Relaxed structures: Im-3m Ra(110) on Im-3m W(110)

3 cells of Ra(110) on 8 of W(110), with [1-1-1] along [1-10]; the film is strained by −0.7% and −0.7% in the plane and +0.2% along its normal. The learned potential PET-MAD placed the film on the substrate, for up to three pairs of terminations. DFT then relaxed up to 6 Å on each side of the interface, with the rest of the substrate held and the rest of the film rigid, and the same atoms of each slab alone.

The strained slab of Im-3m Ra(110) alone (Ra12), relaxed in r2SCAN+rVV10:
12
Lattice="-3.6475 2.5792 0 -7.295 -10.3168 0 0 0 25.6" pbc="T T F"
Ra -10.561 -7.736 7.201
Ra -6.914 -5.157 7.201
Ra -3.266 -2.578 7.201
Ra -7.41 -7.741 10.935
Ra -3.762 -5.162 10.935
Ra -3.762 -0.003 10.935
Ra -7.417 -5.168 14.671
Ra -3.769 -2.589 14.671
Ra -0.122 -0.01 14.671
Ra -6.922 -7.744 18.399
Ra -6.922 -2.586 18.399
Ra -3.275 -0.006 18.399
